Relaxed point defects in Sr2NiO4 (I4/mmm)

Each is one defect in a periodic cell, named by the atoms that it adds and removes. Nearby atoms may have rearranged, and its site needn't be the most stable one. Unless it was free, the lattice is the bulk crystal's, which may come from another functional.

One O vacancy (Ni9O35Sr18, net moment 2.6 μB), relaxed in r2SCAN:
62
Lattice="-5.692 -5.692 -6.1725 -5.692 5.692 -6.1725 5.692 5.692 -6.1725" pbc="T T T"
O -3.785 3.799 -14.267
O -3.782 7.589 -14.252
Sr -9.395 1.897 -14.173
Sr -1.989 1.897 -14.173
Sr -5.692 1.897 -14.093
Sr -1.899 5.683 -14.099
Ni -7.604 0.006 -12.345
Ni -3.78 0.006 -12.345
O -9.545 0.196 -12.345
O -1.839 0.196 -12.345
O -7.489 1.897 -12.345
O -3.895 1.897 -12.345
O -1.839 3.598 -12.345
Ni -3.78 3.789 -12.345
O -5.692 3.876 -12.345
O -3.71 5.686 -12.345
Ni -3.786 7.589 -12.345
O -1.889 7.589 -12.345
Sr -5.692 1.897 -10.597
Sr -1.899 5.683 -10.592
O 0 0.089 -10.472
Sr -9.395 1.897 -10.518
Sr -1.989 1.897 -10.518
O 0 3.706 -10.472
O -7.599 -0.004 -10.423
O -3.785 -0.004 -10.423
O -3.785 3.799 -10.423
O -3.782 7.589 -10.439
O 0 7.589 -10.431
O -1.907 -1.893 -8.094
O -5.692 1.897 -8.087
O -1.91 1.897 -8.079
O -1.907 5.688 -8.094
O 1.907 5.688 -8.094
O -5.692 -1.986 -8.046
Sr -3.793 -0.009 -7.926
Sr 0 0.008 -7.912
Sr -3.793 3.804 -7.926
Sr 0 3.787 -7.912
Sr 3.793 3.804 -7.926
O -3.853 -2.094 -6.173
Ni -1.912 -1.903 -6.173
Ni -5.692 -1.813 -6.173
O -5.692 -0.01 -6.173
O -1.982 -0.006 -6.173
Ni -5.692 1.897 -6.173
O -3.803 1.897 -6.173
Ni -1.906 1.897 -6.173
O 0 1.897 -6.173
O -5.692 3.805 -6.173
O -1.982 3.801 -6.173
O 1.982 3.801 -6.173
Ni -5.692 5.608 -6.173
O 0 5.611 -6.173
Sr -3.793 -0.009 -4.419
Sr 0 0.008 -4.433
Sr -3.793 3.804 -4.419
Sr 0 3.787 -4.433
Sr 3.793 3.804 -4.419
O -1.907 -1.893 -4.251
O -1.91 1.897 -4.266
O 0 0.089 -1.873
